Relaxed point defects in TiMoN2 (Pnma)

Each is one defect in a periodic cell, named by the atoms that it adds and removes. Nearby atoms may have rearranged, and its site needn't be the most stable one. Unless it was free, the lattice is the bulk crystal's, which may come from another functional.

One N vacancy (Mo24N47Ti24), relaxed in r2SCAN:
95
Lattice="-5.3746 -8.717 0 0 -17.434 0 10.7491 8.717 10.152" pbc="T T T"
N -4.233 -23.975 0.06
N -4.228 -21.07 0.058
N -4.232 -18.159 0.051
N -4.232 -15.256 0.051
N -4.228 -12.345 0.058
N -4.233 -9.441 0.06
Mo -2.265 -21.072 0.977
Mo -2.265 -18.157 0.975
Mo -2.265 -15.258 0.975
Mo -2.265 -12.344 0.977
Mo -2.27 -9.442 0.983
Mo -2.27 -6.54 0.983
Ti 0.529 -16.708 1.543
Ti 0.535 -13.792 1.519
Ti 0.543 -10.893 1.542
Ti 0.543 -7.991 1.529
Ti 0.543 -5.088 1.542
Ti 0.535 -2.189 1.519
N -0.769 -18.137 2.439
N -0.769 -15.279 2.439
N -0.752 -12.36 2.442
N -0.756 -9.441 2.437
N -0.756 -6.54 2.437
N -0.752 -3.621 2.442
N 1.93 -15.243 2.65
N 1.935 -12.342 2.64
N 1.927 -9.443 2.637
N 1.927 -6.538 2.637
N 1.935 -3.639 2.64
N 1.93 -0.738 2.65
Ti 3.22 -13.789 3.542
Ti 3.269 -10.875 3.543
Ti 3.218 -7.991 3.536
Ti 3.269 -5.106 3.543
Ti 3.22 -2.192 3.542
Ti 3.231 0.726 3.514
Mo 0.435 -18.195 4.092
Mo 0.435 -15.22 4.092
Mo 0.423 -12.328 4.108
Mo 0.41 -9.435 4.095
Mo 0.41 -6.546 4.095
Mo 0.423 -3.653 4.108
N 3.782 -15.284 5.017
N 3.836 -12.348 5.028
N 3.831 -9.444 5.031
N 3.831 -6.537 5.031
N 3.836 -3.634 5.028
N 3.782 -0.697 5.017
N 1.534 -13.825 5.128
N 1.528 -10.888 5.136
N 1.536 -7.991 5.134
N 1.528 -5.093 5.136
N 1.534 -2.156 5.128
Mo 4.935 -13.821 6.049
Mo 4.954 -10.9 6.043
Mo 4.94 -7.991 6.044
Mo 4.954 -5.081 6.043
Mo 4.935 -2.16 6.049
Mo 4.95 0.726 6.05
Ti 2.134 -12.343 6.619
Ti 2.152 -9.449 6.614
Ti 2.152 -6.532 6.614
Ti 2.134 -3.638 6.619
Ti 2.174 -18.21 6.657
Ti 2.174 -15.206 6.657
N 3.462 -16.708 7.52
N 3.456 -13.772 7.535
N 3.449 -10.894 7.523
N 3.465 -7.991 7.531
N 3.449 -5.087 7.523
N 3.456 -2.209 7.535
N 6.191 -7.991 7.623
N 6.136 -13.807 7.707
N 6.143 -10.908 7.707
N 6.143 -5.073 7.707
N 6.136 -2.174 7.707
N 6.147 0.726 7.705
Ti 4.836 -15.256 8.609
Ti 4.834 -12.343 8.606
Ti 4.853 -9.434 8.592
Ti 4.853 -6.547 8.592
Ti 4.834 -3.638 8.606
Ti 4.836 -0.725 8.609
Mo 7.64 -10.901 9.189
Mo 7.642 -7.991 9.165
Mo 7.64 -5.08 9.189
Mo 7.641 -2.174 9.183
Mo 7.642 0.726 9.18
Mo 7.641 3.627 9.183
N 9.599 -7.991 10.092
N 9.604 -5.083 10.099
N 9.601 -2.173 10.093
N 9.605 0.726 10.088
N 9.601 3.626 10.093
N 9.604 6.536 10.099
